Relaxed surfaces of NbOs (Pm-3m)

Miller indices refer to the conventional cell with roughly a = 3.1 Å. A slab's termination, or an adsorbate's site, needn't be the most stable one. Unless it was free, the lattice is the bulk crystal's, which may come from another functional.

A (110) slab (7 Nb and 7 Os atoms), relaxed in r2SCAN with the first 6 atoms held:
14
Lattice="3.1736 0 0 0 4.4882 0 0 0 28.2446" pbc="T T F"
Nb 0 0 11.878
Os 1.587 2.244 11.878
Os 1.587 0 14.122
Nb 0 2.244 14.122
Nb 0 0 16.366
Os 1.587 2.244 16.366
Nb 0 0 7.274
Os 1.587 2.244 7.567
Os 1.587 0 9.603
Nb 0 2.244 9.59
Os 1.587 0 18.641
Nb 0 2.244 18.655
Os 1.587 2.244 20.677
Nb 0 0 20.97

A (211) slab (12 Nb and 12 Os atoms), relaxed in r2SCAN with the first 8 atoms held:
24
Lattice="4.4882 0 0 0 5.4969 0 0 0 29.032" pbc="T T F"
Os 0 0.916 12.573
Nb 0 3.665 12.573
Nb 2.244 1.832 13.868
Os 2.244 4.581 13.868
Nb 0 0 15.164
Os 0 2.748 15.164
Os 2.244 0.916 16.459
Nb 2.244 3.665 16.459
Nb 0 5.468 7.446
Os 0 2.691 7.626
Nb 2.244 3.569 8.502
Os 2.244 0.683 8.713
Nb 0 1.848 9.923
Os 0 4.599 9.998
Os 2.244 2.787 11.211
Nb 2.244 0.007 11.254
Nb 0 1.826 17.777
Os 0 4.542 17.821
Os 2.244 2.73 19.034
Nb 2.244 5.482 19.109
Os 0 1.149 20.319
Nb 0 3.761 20.53
Os 2.244 4.638 21.406
Nb 2.244 1.861 21.586

A (111) slab (18 Nb and 18 Os atoms), relaxed in r2SCAN with the first 18 atoms held:
36
Lattice="4.4882 0 0 0 7.7738 0 0 0 31.2707" pbc="T T F"
Os 2.244 1.296 11.971
Os 0 5.183 11.971
Nb 0 0 12.887
Nb 2.244 3.887 12.887
Os 0 2.591 13.803
Os 2.244 6.478 13.803
Nb 2.244 1.296 14.719
Nb 0 5.183 14.719
Os 0 0 15.635
Os 2.244 3.887 15.635
Nb 0 2.591 16.552
Nb 2.244 6.478 16.552
Os 2.244 1.296 17.468
Os 0 5.183 17.468
Nb 0 0 18.384
Nb 2.244 3.887 18.384
Os 0 2.591 19.3
Os 2.244 6.478 19.3
Nb 0 7.687 7.555
Os 0 2.453 8.512
Os 2.244 6.617 8.504
Nb 0 5.063 9.016
Nb 2.244 1.351 9.102
Os 2.244 3.973 10.231
Os 0 7.688 10.19
Nb 0 2.577 10.964
Nb 2.244 6.475 11.019
Nb 2.244 1.299 20.252
Nb 0 5.196 20.307
Os 2.244 3.801 21.04
Os 0 0.086 21.081
Nb 2.244 6.422 22.168
Nb 0 2.711 22.254
Os 2.244 1.157 22.767
Os 0 5.321 22.759
Nb 0 0.087 23.716

A (221) slab (30 Nb and 30 Os atoms), relaxed in r2SCAN with the first 30 atoms held:
60
Lattice="7.0965 0 0 -2.8386 8.5158 0 0 0 30.6482" pbc="T T F"
Nb 4.258 3.785 11.622
Nb 2.839 8.043 11.622
Os -0.71 2.129 12.15
Os -2.129 6.387 12.15
Nb 1.419 0.473 12.679
Nb 0 4.731 12.679
Os 2.129 3.075 13.208
Os 0.71 7.333 13.208
Nb 4.258 1.419 13.737
Nb 2.839 5.677 13.737
Os 4.968 4.021 14.266
Os 3.548 8.279 14.266
Nb 0 2.365 14.795
Nb -1.419 6.623 14.795
Os 2.129 0.71 15.324
Os 0.71 4.968 15.324
Nb 2.839 3.312 15.853
Nb 1.419 7.57 15.853
Os 4.968 1.656 16.382
Os 3.548 5.914 16.382
Nb 0 0 16.911
Nb -1.419 4.258 16.911
Os 0.71 2.602 17.44
Os -0.71 6.86 17.44
Nb 2.839 0.946 17.969
Nb 1.419 5.204 17.969
Os 3.548 3.548 18.498
Os 2.129 7.806 18.498
Nb 5.677 1.892 19.027
Nb 4.258 6.15 19.027
Nb 0.09 0.027 7.531
Os 0.837 2.47 8.2
Os -0.662 7.042 8.182
Nb 2.928 0.973 8.413
Nb 1.355 5.164 8.385
Os 2.273 7.831 9.089
Os 3.521 3.586 9.191
Nb 5.655 1.991 9.319
Nb 4.274 6.064 9.313
Os 0.637 0.218 10.101
Os -0.581 4.542 10.096
Nb -0.013 7.129 10.523
Nb 1.432 2.809 10.559
Os 3.616 1.164 11.084
Os 2.15 5.494 11.097
Os 0.642 0.255 19.564
Os -0.73 4.441 19.551
Nb 1.432 2.806 20.125
Nb -0.013 7.126 20.089
Os 3.621 1.201 20.547
Os 2 5.393 20.552
Nb 4.242 3.871 21.335
Nb 2.861 7.945 21.329
Os -2.102 6.349 21.457
Os 6.243 2.104 21.559
Nb 1.33 0.446 22.235
Nb 0.064 4.771 22.263
Os 0.582 7.465 22.448
Os 2.081 2.893 22.466
Nb 4.168 1.392 23.117
